Relaxed point defects in Li3Mg2Al7Te8Sb4 (P1)

Each is one defect in a periodic cell, named by the atoms that it adds and removes. Nearby atoms may have rearranged, and its site needn't be the most stable one. Unless it was free, the lattice is the bulk crystal's, which may come from another functional.

One interstitial Sb atom (Al14Li6Mg4Sb9Te16, charge +1), relaxed in r2SCAN+rVV10:
49
Lattice="-8.6844 -0.0074 7.1919 8.6854 0.0046 7.1931 2.1741 11.5475 -0.0021" pbc="T T T"
Sb 1.903 5.438 2.623
Te 4.203 9.002 2.565
Te -0.092 9.18 2.598
Te 0.552 1.281 2.685
Mg -1.73 2.669 3.419
Al 4.183 6.561 3.438
Al -0.254 6.726 3.443
Al 2.157 3.02 3.712
Li 2.126 10.329 3.656
Sb -0.054 6.47 6.12
Sb 4.293 6.491 6.12
Te -6.511 2.674 6.157
Te -1.959 2.767 6.176
Sb -4.435 6.426 6.152
Sb 8.63 6.432 6.202
Te -2.282 10.058 6.176
Te 2.15 2.721 6.297
Te 6.593 2.72 6.341
Te 2.032 10.239 6.385
Te 6.395 10.216 6.356
Mg -4.151 1.246 6.856
Al -2.221 5.219 7.023
Al -6.561 5.162 7.132
Al 6.435 5.245 7.114
Al 2.134 5.251 7.062
Li 8.75 1.307 7.228
Al -4.503 8.889 7.151
Al -0.087 8.865 7.216
Al 4.177 8.909 7.219
Al 8.632 8.929 7.187
Li -0.014 1.302 7.312
Mg 4.388 1.355 7.264
Sb -4.389 3.075 9.328
Te -3.291 0.518 9.487
Sb 2.145 5.104 9.74
Sb -2.362 5.167 9.719
Sb 6.441 5.257 9.755
Te -0.212 8.682 9.841
Te 4.125 8.9 9.819
Te 0.501 1.168 9.925
Te 4.568 1.325 10.019
Al 4.26 6.434 10.648
Li 6.277 10.26 10.614
Al 2.428 2.653 10.708
Al -0.022 6.237 10.742
Li 1.942 10.189 10.739
Mg -1.691 2.461 10.838
Li -2.339 10.119 10.851
Te 2.058 10.237 13.474

One interstitial Sb atom (Al14Li6Mg4Sb9Te16, charge +3), loosely relaxed in r2SCAN+rVV10:
49
Lattice="-8.6844 -0.0074 7.1919 8.6854 0.0046 7.1931 2.1741 11.5475 -0.0021" pbc="T T T"
Sb 2.108 5.08 2.522
Te 4.355 8.842 2.546
Te 0.03 8.939 2.59
Te 0.13 1.138 2.832
Al 4.208 6.41 3.397
Al -0.037 6.452 3.371
Mg -2.061 2.591 3.485
Al 2.123 2.598 3.473
Li -2.191 10.108 3.542
Li 2.231 10.101 3.537
Sb -4.508 6.536 6.041
Sb -0.029 6.403 6.1
Sb 4.46 6.454 6.062
Te -6.575 2.679 6.187
Te 2.217 2.733 6.181
Te 2.139 9.985 6.226
Te -2.28 2.735 6.341
Te -2.183 10.148 6.284
Te 6.518 10.212 6.316
Te 6.609 2.65 6.402
Li 0.048 0.984 6.86
Al -6.571 5.185 7.038
Al 2.294 5.306 7.003
Al -2.375 5.386 6.995
Al 6.541 5.166 7.105
Al -4.437 8.947 7.138
Al 4.352 8.875 7.143
Al -0.022 8.836 7.219
Al 8.711 8.901 7.176
Mg -4.46 1.222 7.31
Mg 4.39 1.3 7.313
Li 8.732 1.283 7.345
Sb -0.153 3.658 8.171
Sb -2.17 5.236 9.71
Sb 2.185 5.183 9.735
Sb 6.508 5.172 9.747
Te 4.299 8.94 9.742
Te -0.034 8.99 9.807
Te 0.121 1.302 9.86
Te -4.425 1.217 10.046
Te 4.284 1.213 10.069
Al -0.006 6.525 10.633
Al 4.418 6.495 10.571
Al 2.26 2.675 10.753
Li -2.258 10.145 10.792
Li 2.161 10.077 10.803
Mg -2.223 2.632 10.878
Sb -0.032 6.444 13.309
Te 2.126 10.282 13.49

One interstitial Sb atom (Al14Li6Mg4Sb9Te16, charge -1), loosely relaxed in r2SCAN+rVV10:
49
Lattice="-8.6844 -0.0074 7.1919 8.6854 0.0046 7.1931 2.1741 11.5475 -0.0021" pbc="T T T"
Sb 2.149 5.114 2.562
Te 4.36 8.802 2.568
Te 0.078 8.937 2.609
Te 0.105 1.197 2.758
Al 4.371 6.345 3.419
Al -0.011 6.448 3.427
Li -2.21 10.12 3.438
Mg -2.124 2.607 3.53
Al 2.122 2.623 3.524
Li 2.28 10.178 3.638
Te 5.136 10.761 5.922
Sb 7.913 10.85 5.884
Sb -4.303 6.291 6.118
Sb -0.069 6.323 6.118
Sb 4.337 6.495 6.116
Te -6.601 2.652 6.159
Te 2.165 2.816 6.192
Te -2.2 10.118 6.236
Te -2.069 2.54 6.31
Te 1.795 10.108 6.341
Te 6.631 2.946 6.408
Mg -4.37 1.294 7.142
Al -2.174 5.024 7.126
Al -6.52 5.146 7.065
Al 2.181 5.267 7.068
Al 6.558 5.42 7.135
Li 0.15 1.178 7.197
Li 8.632 1.249 7.248
Mg 4.443 1.439 7.224
Al -4.23 8.709 7.182
Al -0.175 8.719 7.196
Al 3.949 8.864 7.193
Al 9.003 8.93 7.198
Sb -2.17 5.046 9.784
Sb 2.159 5.107 9.758
Sb 6.517 5.217 9.767
Te -0.035 8.833 9.77
Te 4.24 8.886 9.782
Te 0.098 1.185 9.908
Te -4.459 1.275 9.892
Te 4.254 1.234 9.973
Al -0.045 6.372 10.626
Al 4.337 6.403 10.619
Al 2.121 2.592 10.679
Li -2.197 10.18 10.72
Li 2.099 10.183 10.835
Mg -2.139 2.484 10.871
Sb 0.075 6.505 13.32
Te 2.515 10.157 13.538

One interstitial Sb atom (Al14Li6Mg4Sb9Te16, charge -3), relaxed in r2SCAN+rVV10:
49
Lattice="-8.6844 -0.0074 7.1919 8.6854 0.0046 7.1931 2.1741 11.5475 -0.0021" pbc="T T T"
Te 0.097 9.07 2.445
Sb 2.138 5.199 2.524
Te 0.079 1.281 2.577
Te 4.601 8.819 2.736
Mg -2.111 2.721 3.377
Al 2.112 2.654 3.372
Al 0.01 6.603 3.39
Li 2.351 10.212 3.407
Al 4.408 6.332 3.454
Li 6.622 10.341 3.939
Sb 8.653 11.514 5.449
Te 2.181 2.532 6.05
Te -6.658 2.711 6.077
Sb -0.005 6.302 6.099
Sb 4.173 6.43 6.144
Te -2.128 2.548 6.179
Sb -4.28 6.275 6.182
Te -2.062 10.045 6.153
Te 1.971 10.161 6.187
Te 6.553 3.22 6.451
Te 5.929 9.946 6.586
Te -5.879 10.133 6.56
Al 8.887 9.368 6.909
Mg 4.529 1.167 6.998
Mg -4.443 1.255 7.02
Li 8.457 1.253 6.994
Al 2.167 4.999 7.027
Al -6.592 5.243 7.014
Li 0.04 1.198 7.063
Al -2.155 5.003 7.119
Al 6.534 5.683 7.113
Al 0.012 8.759 7.131
Al -4.003 8.66 7.327
Al 3.846 8.769 7.343
Te 0.186 1.27 9.725
Sb 2.169 5.129 9.728
Te 0.004 8.904 9.708
Te -4.473 1.313 9.769
Te 4.308 1.289 9.849
Sb -2.14 4.974 9.797
Sb 6.525 5.388 9.752
Te 4.027 8.91 9.967
Li 6.418 10.127 10.476
Al 2.174 2.623 10.597
Al -0.052 6.429 10.579
Al 4.313 6.448 10.691
Mg -2.073 2.367 10.978
Li 2.029 10.422 11.116
Sb 0.065 6.764 13.27

One interstitial Sb atom (Al14Li6Mg4Sb9Te16, charge +2, atomic moments summing to 0.5 μB), loosely relaxed in r2SCAN+rVV10:
49
Lattice="-8.6844 -0.0074 7.1919 8.6854 0.0046 7.1931 2.1741 11.5475 -0.0021" pbc="T T T"
Sb 2.128 5.13 2.532
Te 0.016 8.905 2.603
Te 4.268 8.974 2.565
Te 0.166 1.211 2.793
Al 2.236 2.615 3.392
Al -0.064 6.404 3.391
Al 4.193 6.538 3.447
Mg -2.056 2.615 3.471
Li -2.185 10.126 3.529
Li 2.149 10.198 3.57
Te 2.371 2.695 6.043
Sb -0.055 6.357 6.129
Sb -4.465 6.505 6.077
Sb 4.379 6.472 6.117
Te -6.536 2.68 6.193
Te -2.213 2.712 6.314
Te 2.12 10.032 6.272
Te -2.185 10.105 6.265
Te 6.51 10.186 6.328
Te 6.667 2.665 6.385
Li 0.171 1.085 6.787
Al 2.252 5.199 7.014
Al -6.565 5.199 7.052
Al 6.503 5.187 7.088
Al -2.372 5.31 7.126
Mg -4.389 1.205 7.223
Al -0.023 8.804 7.216
Al -4.444 8.927 7.159
Al 4.321 8.884 7.198
Al 8.706 8.877 7.187
Mg 4.454 1.298 7.269
Li 8.763 1.266 7.317
Sb -0.087 3.637 8.181
Sb 6.458 5.189 9.733
Sb -2.337 5.237 9.808
Sb 2.157 5.181 9.759
Te -0.063 8.926 9.805
Te 4.273 8.973 9.797
Te -4.363 1.167 9.949
Te 0.135 1.285 9.878
Te 4.295 1.224 10.033
Al -0.102 6.45 10.628
Al 4.381 6.51 10.603
Mg -2.212 2.634 10.848
Al 2.259 2.67 10.755
Li -2.257 10.132 10.788
Li 2.099 10.106 10.785
Sb -0.041 6.43 13.312
Te 2.115 10.255 13.482

One interstitial Sb atom (Al14Li6Mg4Sb9Te16, charge -2, atomic moments summing to 0.5 μB), relaxed in r2SCAN+rVV10:
49
Lattice="-8.6844 -0.0074 7.1919 8.6854 0.0046 7.1931 2.1741 11.5475 -0.0021" pbc="T T T"
Te 0.099 8.989 2.546
Sb 2.141 5.135 2.568
Te 4.414 8.777 2.614
Te 0.103 1.214 2.695
Al 4.393 6.319 3.441
Al -0.007 6.508 3.426
Mg -2.105 2.63 3.52
Al 2.117 2.629 3.498
Li 2.339 10.21 3.675
Sb 8.194 11.093 5.771
Te 5.052 10.828 5.975
Sb -4.282 6.221 6.14
Sb -0.098 6.291 6.124
Sb 4.325 6.544 6.136
Te -6.653 2.638 6.155
Te 2.181 2.841 6.162
Te -2.206 10.073 6.223
Te -2.043 2.442 6.305
Te 1.701 10.026 6.34
Te 6.591 3.033 6.443
Li 0.268 1.053 7.1
Li 8.485 1.16 7.147
Mg -4.402 1.26 7.11
Al -2.166 4.924 7.139
Al -6.547 5.148 7.066
Al 2.183 5.283 7.065
Al 9.039 9.063 7.103
Mg 4.435 1.38 7.185
Al 6.552 5.501 7.152
Al -4.156 8.626 7.23
Al -0.249 8.664 7.235
Al 3.901 8.921 7.194
Te 0.132 1.204 9.835
Sb -2.172 4.95 9.813
Sb 2.163 5.116 9.763
Sb 6.518 5.265 9.785
Te -0.095 8.808 9.803
Te 4.17 8.918 9.804
Te -4.475 1.265 9.861
Te 4.277 1.25 9.962
Al -0.071 6.341 10.64
Al 4.326 6.437 10.641
Li 6.465 10.115 10.597
Al 2.136 2.595 10.671
Li -2.2 10.205 10.894
Li 1.988 10.253 10.912
Mg -2.128 2.356 10.951
Sb 0.074 6.571 13.328
Te 2.646 10.101 13.548

One interstitial Mg atom (Al14Li6Mg5Sb8Te16, charge +2), relaxed in r2SCAN+rVV10:
49
Lattice="-8.6844 -0.0074 7.1919 8.6854 0.0046 7.1931 2.1741 11.5475 -0.0021" pbc="T T T"
Sb 2.128 5.114 2.54
Te -0.007 8.947 2.593
Te 4.328 8.85 2.558
Te 0.095 1.182 2.8
Al 4.299 6.39 3.38
Al -0.04 6.455 3.382
Al 2.085 2.629 3.495
Li -2.233 10.139 3.543
Li 2.207 10.141 3.515
Mg -2.108 2.589 3.563
Sb -0.039 6.41 6.107
Sb 4.442 6.435 6.073
Sb -4.438 6.483 6.054
Te -6.565 2.683 6.177
Te 2.121 2.747 6.212
Te 2.145 10.015 6.222
Te -2.183 10.176 6.303
Te 6.504 10.208 6.304
Te 6.602 2.636 6.369
Te -2.126 2.7 6.379
Li 0.064 0.992 6.988
Al -6.55 5.19 7.045
Al -2.308 5.288 7.028
Al 2.252 5.305 7.004
Al 6.535 5.146 7.106
Al -4.415 8.91 7.147
Al -0.018 8.845 7.206
Al 4.339 8.863 7.15
Al 8.702 8.895 7.176
Mg -4.383 1.305 7.275
Mg 4.348 1.337 7.255
Li 8.736 1.27 7.31
Mg -0.07 3.639 8.262
Sb -2.153 5.183 9.717
Sb 2.144 5.161 9.735
Te 0.115 1.32 9.822
Sb 6.511 5.154 9.75
Te 4.274 8.912 9.751
Te -0.008 8.979 9.805
Te -4.468 1.247 10.029
Te 4.264 1.239 10.015
Al -0.034 6.505 10.629
Al 4.39 6.452 10.56
Al 2.21 2.651 10.731
Li -2.25 10.16 10.747
Mg -2.196 2.598 10.827
Li 2.172 10.222 10.757
Sb -0.032 6.434 13.314
Te 2.139 10.239 13.488

One interstitial Mg atom (Al14Li6Mg5Sb8Te16, charge +1, atomic moments summing to 0.3 μB), relaxed in r2SCAN+rVV10:
49
Lattice="-8.6844 -0.0074 7.1919 8.6854 0.0046 7.1931 2.1741 11.5475 -0.0021" pbc="T T T"
Sb 2.15 5.132 2.543
Te 4.3 8.899 2.573
Te -0.003 8.964 2.578
Te 0.113 1.213 2.777
Al 4.32 6.425 3.397
Al -0.03 6.465 3.387
Mg -2.105 2.613 3.544
Al 2.134 2.633 3.482
Li -2.229 10.14 3.541
Li 2.182 10.184 3.532
Sb -0.048 6.411 6.103
Sb 4.376 6.413 6.087
Sb -4.401 6.477 6.098
Te -6.568 2.69 6.168
Te 2.132 2.714 6.175
Te 2.145 10.025 6.238
Te -2.196 10.173 6.297
Te 6.496 10.192 6.298
Te -2.135 2.677 6.354
Te 6.599 2.65 6.372
Li 0.054 1.009 6.999
Al -6.536 5.201 7.051
Al 6.509 5.175 7.102
Al -2.266 5.256 7.065
Al 2.18 5.257 7.054
Mg -4.384 1.304 7.24
Mg 4.344 1.332 7.235
Al -0.024 8.837 7.196
Al 4.328 8.839 7.163
Al -4.416 8.905 7.166
Al 8.699 8.892 7.167
Li 8.734 1.267 7.291
Mg -0.067 3.623 8.272
Sb -2.172 5.179 9.736
Sb 2.174 5.171 9.74
Sb 6.511 5.186 9.747
Te 0.12 1.285 9.841
Te 4.28 8.924 9.761
Te -0.019 8.971 9.8
Te -4.435 1.225 9.993
Te 4.274 1.231 10
Al -0.025 6.478 10.612
Al 4.377 6.456 10.606
Al 2.213 2.657 10.712
Li -2.248 10.155 10.745
Mg -2.184 2.597 10.825
Li 2.164 10.211 10.751
Sb -0.03 6.431 13.31
Te 2.14 10.228 13.477

One interstitial Al atom (Al15Li6Mg4Sb8Te16, charge +3), loosely relaxed in r2SCAN+rVV10:
49
Lattice="-8.6844 -0.0074 7.1919 8.6854 0.0046 7.1931 2.1741 11.5475 -0.0021" pbc="T T T"
Sb 2.136 5.194 2.493
Te 4.447 8.924 2.585
Te -0.05 9.012 2.608
Li 2.24 10.333 2.642
Te 0 1.379 2.71
Al 4.316 6.439 3.345
Al 2.054 2.711 3.448
Al -0.013 6.508 3.352
Mg -2.234 2.688 3.533
Li -2.189 10.315 3.589
Sb -0.028 6.458 6.045
Sb 4.332 6.45 6.032
Te -6.621 2.749 6.109
Te 2.093 2.782 6.109
Sb -4.357 6.482 6.083
Te -2.172 2.724 6.283
Te 6.587 2.736 6.27
Te -2.206 10.271 6.291
Te 6.544 10.285 6.296
Te 2.178 10.313 6.496
Al -6.532 5.231 7.013
Al -2.184 5.22 7.02
Al 6.473 5.225 7.031
Al 2.156 5.263 6.992
Al 4.426 8.87 7.034
Mg 4.317 1.485 7.129
Al -0.08 8.88 7.06
Mg -4.413 1.448 7.176
Li 8.689 1.352 7.218
Al -4.365 8.919 7.174
Al 8.706 8.949 7.193
Li -0.004 1.555 7.265
Al 2.225 10.346 9.204
Sb 2.12 5.148 9.683
Sb -2.201 5.217 9.664
Sb 6.534 5.253 9.67
Te 4.374 8.933 9.732
Te -0.005 9.007 9.755
Te -4.554 1.298 9.912
Te 4.209 1.288 9.88
Te 0 1.268 9.977
Al 4.351 6.318 10.584
Al -0.068 6.371 10.609
Mg -2.339 2.669 10.735
Al 2.178 2.651 10.677
Li -2.205 10.335 10.785
Li 2.177 8.11 11.717
Sb -0.03 6.496 13.302
Te 2.174 10.238 13.442

One interstitial Al atom (Al15Li6Mg4Sb8Te16, charge +2, atomic moments summing to 0.4 μB), relaxed in r2SCAN+rVV10:
49
Lattice="-8.6844 -0.0074 7.1919 8.6854 0.0046 7.1931 2.1741 11.5475 -0.0021" pbc="T T T"
Sb 2.126 5.186 2.497
Te 0.038 9.039 2.535
Te 4.228 8.982 2.532
Te 0.089 1.248 2.664
Al -0.024 6.538 3.326
Al 4.296 6.498 3.322
Mg -2.125 2.649 3.449
Al 2.096 2.678 3.415
Li -2.121 10.312 3.568
Li 2.171 10.313 3.647
Sb -0.042 6.459 6.03
Sb 4.343 6.485 6.025
Te -6.582 2.753 6.12
Te 2.136 2.792 6.077
Sb -4.359 6.492 6.076
Te -2.155 2.721 6.21
Te 6.612 2.723 6.297
Te -2.203 10.245 6.301
Te 6.525 10.27 6.272
Te 2.149 10.255 6.526
Al -6.53 5.239 7.017
Al -2.192 5.203 7.001
Al 6.473 5.233 7.024
Al 2.162 5.28 6.971
Li 0.026 1.492 7.093
Mg 4.33 1.455 7.135
Al -0.091 8.846 7.141
Al 4.406 8.888 7.106
Al -4.429 8.953 7.117
Al 8.733 8.96 7.111
Li 8.731 1.284 7.172
Mg -4.365 1.428 7.169
Al 2.138 10.474 9.435
Sb -2.301 5.151 9.643
Sb 2.147 5.239 9.672
Sb 6.536 5.246 9.663
Te 0.101 1.557 9.815
Te -0.118 8.873 9.81
Te 4.4 8.983 9.774
Te -4.497 1.248 9.912
Te 4.236 1.32 9.889
Al -0.155 6.299 10.571
Al 4.384 6.394 10.571
Al 2.245 2.77 10.683
Li -2.321 10.235 10.735
Mg -2.292 2.635 10.762
Li 2.107 8.069 11.546
Sb -0.032 6.476 13.275
Te 2.155 10.233 13.252

Te in place of one Li atom (Al14Li5Mg4Sb8Te17, charge +3), relaxed in r2SCAN+rVV10:
48
Lattice="-8.6844 -0.0074 7.1919 8.6854 0.0046 7.1931 2.1741 11.5475 -0.0021" pbc="T T T"
Sb 2.028 5.163 2.443
Te -0.071 1.379 2.744
Te 0.39 8.983 2.67
Al -0.083 6.522 3.37
Li -1.967 10.085 3.447
Al 2.085 2.768 3.5
Al 4.122 6.228 3.593
Mg -2.491 2.642 3.742
Te 3.567 10.913 4.042
Sb -4.376 6.381 6.022
Te -6.636 2.689 6.142
Te 2.119 2.732 6.134
Sb -0.054 6.365 6.052
Sb 4.316 6.381 6.218
Te -2.193 10.181 6.245
Te 6.565 2.639 6.296
Te 6.612 10.19 6.329
Te -2.128 2.633 6.441
Te 2.231 10.197 6.441
Al -6.558 5.197 6.95
Al -2.244 5.181 7.011
Mg -4.44 1.341 7.139
Al 6.52 5.128 7.067
Al 2.098 5.199 7.093
Al -4.348 8.809 7.063
Al -0.108 8.776 7.085
Li 8.707 1.212 7.154
Mg 4.314 1.374 7.221
Al 4.492 8.826 7.22
Li 0.083 1.367 7.26
Al 8.78 8.848 7.287
Te 0.328 9.006 9.641
Sb 6.543 5.121 9.707
Sb -2.235 5.516 9.652
Sb 2.1 5.103 9.75
Te -3.882 8.546 9.754
Te 4.472 8.854 9.796
Te -4.573 1.286 9.911
Te -0.101 1.343 9.895
Te 4.081 1.188 9.967
Al 4.332 6.346 10.523
Al 0.04 6.554 10.603
Al 1.997 2.612 10.679
Mg -2.296 2.773 10.738
Li -1.805 10.225 10.761
Li 2.442 10.365 10.802
Sb -0.058 6.464 13.292
Te 2.211 10.158 13.542

Te in place of one Li atom (Al14Li5Mg4Sb8Te17, charge -1), loosely relaxed in r2SCAN+rVV10:
48
Lattice="-8.6844 -0.0074 7.1919 8.6854 0.0046 7.1931 2.1741 11.5475 -0.0021" pbc="T T T"
Te 4.326 8.792 2.421
Sb 2.145 5.05 2.48
Te 0.042 1.22 2.645
Te 0.323 8.849 2.743
Al 4.316 6.342 3.326
Al 2.166 2.529 3.359
Al 0.015 6.366 3.415
Mg -2.101 2.68 3.559
Li 2.435 10.273 3.628
Te 5.725 9.78 5.156
Sb 4.193 6.285 6.025
Sb -4.346 6.391 6
Te 2.107 2.552 6.074
Sb -0.051 6.359 6.1
Te -2.136 10.161 6.057
Te -6.572 2.732 6.174
Te 6.717 2.894 6.191
Te -2.077 2.637 6.319
Te 1.962 10.22 6.289
Al 4.056 8.771 6.892
Al 2.078 5.038 7.009
Al -6.563 5.251 6.992
Al 6.51 5.37 7.015
Al -4.225 8.838 7.017
Mg -4.349 1.296 7.125
Al -2.223 5.15 7.062
Al -0.06 8.829 7.132
Li 8.688 1.28 7.153
Li 0.04 1.222 7.275
Mg 4.497 1.825 7.29
Al 9.164 8.932 7.31
Te 7.205 10.646 7.333
Te 4.299 8.874 9.535
Sb -2.168 5.146 9.709
Sb 2.089 5.175 9.703
Sb 6.523 5.226 9.663
Te -0.197 9.014 9.702
Te -4.455 1.1 9.865
Te 0.092 1.22 9.945
Te 4.204 1.459 10.039
Li 6.577 10.18 10.276
Al 4.333 6.434 10.477
Al -0.073 6.558 10.531
Mg -2.222 2.547 10.622
Li 2.127 10.107 10.575
Al 2.038 2.718 10.728
Sb -0.005 6.609 13.256
Te 2.427 10.23 13.348

Te in place of one Li atom (Al14Li5Mg4Sb8Te17, charge -3), loosely relaxed in r2SCAN+rVV10:
48
Lattice="-8.6844 -0.0074 7.1919 8.6854 0.0046 7.1931 2.1741 11.5475 -0.0021" pbc="T T T"
Sb 2.165 5.113 2.533
Te 4.32 8.951 2.483
Te 0.093 1.276 2.591
Te 0.466 8.92 2.809
Li -1.981 10.104 3.223
Al 4.336 6.502 3.327
Mg -2.125 2.62 3.411
Al -0.019 6.466 3.417
Al 2.097 2.625 3.527
Li 6.315 10.27 3.956
Te 4.337 11.401 5.488
Te -6.576 2.601 6.029
Sb 4.39 6.723 6.032
Sb -4.336 6.323 6.069
Sb -0.211 6.399 6.134
Te -2.295 10.128 6.136
Te -2.108 2.501 6.212
Te 2.123 3.162 6.163
Te 6.422 2.693 6.283
Te 1.632 9.935 6.503
Te 7.077 9.972 6.663
Li 0.168 1.077 6.98
Mg 4.124 1.183 6.958
Al -6.499 5.061 7.034
Al 6.418 5.24 7.037
Al 2.173 5.602 6.99
Al 4.271 9.247 6.981
Mg -4.381 1.237 7.087
Li 8.619 1.229 7.103
Al -2.221 4.978 7.067
Al -4.338 8.781 7.117
Al -0.387 8.738 7.367
Al 9.098 8.663 7.413
Sb -2.207 5.141 9.731
Sb 2.147 5.238 9.687
Sb 6.489 5.248 9.695
Te 4.338 8.985 9.684
Te -4.436 1.281 9.834
Te 0.1 1.277 9.765
Te 4.233 1.292 9.789
Te -0.23 8.913 9.977
Al 2.144 2.668 10.533
Al 4.339 6.506 10.55
Li 2.116 10.194 10.575
Mg -2.147 2.571 10.713
Al -0.069 6.411 10.66
Sb 0.032 6.296 13.354
Te 2.281 10.062 13.381

Te in place of one Li atom (Al14Li5Mg4Sb8Te17, charge +2, atomic moments summing to 0.6 μB), relaxed in r2SCAN+rVV10:
48
Lattice="-8.6844 -0.0074 7.1919 8.6854 0.0046 7.1931 2.1741 11.5475 -0.0021" pbc="T T T"
Sb 2.142 5.213 2.495
Te -0.004 1.531 2.64
Te 0.252 8.983 2.645
Al -0.025 6.496 3.394
Al 2.184 2.776 3.499
Al 4.336 6.33 3.457
Li -2.048 10.137 3.476
Mg -2.393 2.683 3.667
Te 3.177 10.77 3.954
Te -6.592 2.708 6.142
Te 2.115 2.727 6.136
Sb -4.331 6.383 6.059
Sb -0.035 6.389 6.084
Sb 4.337 6.433 6.127
Te -2.187 10.205 6.239
Te 6.559 2.661 6.315
Te 6.551 10.189 6.345
Te -2.116 2.644 6.376
Te 2.145 10.229 6.591
Al -6.524 5.209 7
Al 6.514 5.169 7.048
Al -4.372 8.847 7.01
Li 8.712 1.243 7.088
Al -2.197 5.171 7.087
Al 2.153 5.217 7.06
Al -0.116 8.795 7.149
Mg -4.399 1.362 7.176
Mg 4.315 1.375 7.208
Al 4.422 8.837 7.237
Al 8.732 8.848 7.244
Li 0.056 1.411 7.307
Te -3.977 8.745 9.648
Sb 2.149 5.111 9.733
Sb -2.149 5.195 9.731
Sb 6.566 5.182 9.689
Te 0.145 8.95 9.734
Te 4.419 8.859 9.824
Te -4.512 1.262 9.936
Te 0.041 1.202 9.952
Te 4.163 1.219 9.958
Al 4.367 6.35 10.557
Al 0.005 6.458 10.595
Mg -2.183 2.601 10.741
Al 2.065 2.615 10.674
Li -1.993 10.244 10.802
Li 2.317 10.208 10.797
Sb -0.025 6.44 13.292
Te 2.162 10.177 13.521

Te in place of one Li atom (Al14Li5Mg4Sb8Te17, charge -2, atomic moments summing to 0.6 μB), loosely relaxed in r2SCAN+rVV10:
48
Lattice="-8.6844 -0.0074 7.1919 8.6854 0.0046 7.1931 2.1741 11.5475 -0.0021" pbc="T T T"
Sb 2.158 5.144 2.518
Te 4.294 8.93 2.459
Te 0.128 1.212 2.708
Te 0.401 8.955 2.725
Al 4.346 6.49 3.319
Mg -2.106 2.611 3.449
Al -0.022 6.493 3.397
Al 2.12 2.664 3.489
Li 6.372 10.201 3.819
Te 4.389 11.224 5.455
Sb 4.384 6.653 6.029
Te -6.603 2.622 6.069
Te 2.101 3.083 6.149
Sb -4.336 6.335 6.053
Sb -0.186 6.415 6.113
Te -2.32 10.16 6.136
Te -2.11 2.523 6.245
Te 6.457 2.686 6.317
Te 1.665 9.938 6.435
Te 6.993 10.048 6.691
Li 0.163 1.094 7.02
Mg 4.125 1.269 7.028
Al -6.504 5.097 7.02
Al 2.164 5.535 6.997
Al 4.218 9.135 7.035
Mg -4.391 1.272 7.115
Al -2.217 5.011 7.062
Al 6.439 5.233 7.051
Al -4.364 8.787 7.094
Li 8.637 1.227 7.195
Al 9.086 8.696 7.328
Al -0.399 8.773 7.303
Sb -2.198 5.144 9.722
Sb 2.149 5.218 9.69
Sb 6.509 5.233 9.705
Te 4.321 8.963 9.702
Te 0.105 1.28 9.779
Te 4.232 1.303 9.84
Te -4.422 1.283 9.872
Te -0.165 8.926 9.909
Li 6.654 10.13 10.438
Al 4.345 6.476 10.544
Al 2.135 2.669 10.574
Al -0.061 6.421 10.623
Li 2.138 10.225 10.598
Mg -2.127 2.583 10.739
Sb 0.019 6.326 13.319
Te 2.266 10.114 13.366

Te in place of one Mg atom (Al14Li6Mg3Sb8Te17, charge +4), relaxed in r2SCAN+rVV10:
48
Lattice="-8.6844 -0.0074 7.1919 8.6854 0.0046 7.1931 2.1741 11.5475 -0.0021" pbc="T T T"
Sb 2.28 5.057 2.465
Te 4.298 8.856 2.486
Te -0.028 8.855 2.556
Te 0.252 1.079 2.788
Al 0.142 6.363 3.274
Al 4.322 6.446 3.413
Al 2.145 2.639 3.512
Mg -2.1 2.355 3.59
Li -2.271 9.968 3.564
Li 2.172 10.054 3.643
Sb -4.306 6.428 5.991
Sb 0.014 6.411 5.977
Te 2.251 2.712 6.133
Sb 4.255 6.622 6.071
Te -6.69 2.7 6.173
Te -2.088 2.659 6.331
Te -2.168 10.171 6.28
Te 2.126 10.313 6.344
Te 6.558 10.303 6.319
Al -2.153 5.176 6.914
Mg -4.389 1.346 6.969
Al -6.432 5.19 6.988
Al 2.176 5.205 6.961
Al 6.523 5.713 6.971
Li 0.086 1.374 7.123
Al -4.384 8.884 7.062
Al 0.038 8.857 7.06
Al 4.286 9.044 7.147
Al 8.793 9.026 7.148
Li 8.69 1.293 7.342
Te 6.577 3.154 7.349
Mg 4.319 1.377 7.393
Sb 2.167 5.022 9.635
Sb 6.56 5.026 9.659
Sb -2.107 5.302 9.654
Te -0.155 8.751 9.665
Te 4.228 8.831 9.743
Te -4.4 1.224 9.84
Te -0.004 1.242 9.873
Te 4.12 1.086 10.111
Al 4.287 6.334 10.477
Al 0.157 6.384 10.65
Al 2.135 2.634 10.752
Li 1.993 10.033 10.752
Li -2.233 10.076 10.783
Te -2.19 2.694 10.874
Sb 0.146 6.573 13.302
Te 2.212 10.32 13.446

Te in place of one Mg atom (Al14Li6Mg3Sb8Te17, charge +2), loosely relaxed in r2SCAN+rVV10:
48
Lattice="-8.6844 -0.0074 7.1919 8.6854 0.0046 7.1931 2.1741 11.5475 -0.0021" pbc="T T T"
Sb 2.125 5.138 2.532
Te 4.343 8.825 2.574
Te 0.039 8.974 2.609
Te 0.028 1.209 2.693
Al -0.025 6.486 3.402
Al 1.989 2.668 3.473
Al 4.271 6.379 3.464
Li -2.205 10.146 3.529
Mg -2.158 2.599 3.567
Li 2.243 10.197 3.575
Te -6.593 2.728 6.129
Te 2.132 2.716 6.122
Sb -4.325 6.425 6.1
Sb -0.003 6.424 6.107
Sb 4.344 6.467 6.129
Te -2.11 2.622 6.339
Te -2.163 10.152 6.283
Te 2.163 10.203 6.305
Te 6.534 10.191 6.295
Te 6.637 2.763 6.519
Al -2.169 5.139 6.993
Al -6.491 5.214 7.048
Al 2.177 5.209 7.029
Mg -4.402 1.313 7.06
Li 0.055 1.268 7.112
Al 6.521 5.341 7.143
Li 8.803 1.215 7.213
Mg 4.299 1.326 7.165
Al -4.358 8.857 7.157
Al 0.038 8.865 7.161
Al 4.306 8.916 7.17
Al 8.747 8.925 7.199
Sb 2.212 5.176 9.709
Sb -2.136 5.299 9.706
Te -4.731 1.127 9.809
Te 0.274 1.246 9.824
Sb 6.525 5.185 9.774
Te -0.013 8.903 9.775
Te 4.297 8.938 9.774
Te 4.243 1.234 9.932
Al 4.382 6.463 10.593
Te -2.155 2.555 10.742
Al 2.264 2.735 10.697
Al 0.096 6.453 10.672
Li -2.21 10.097 10.756
Li 2.145 10.185 10.774
Sb 0.022 6.473 13.341
Te 2.2 10.193 13.482
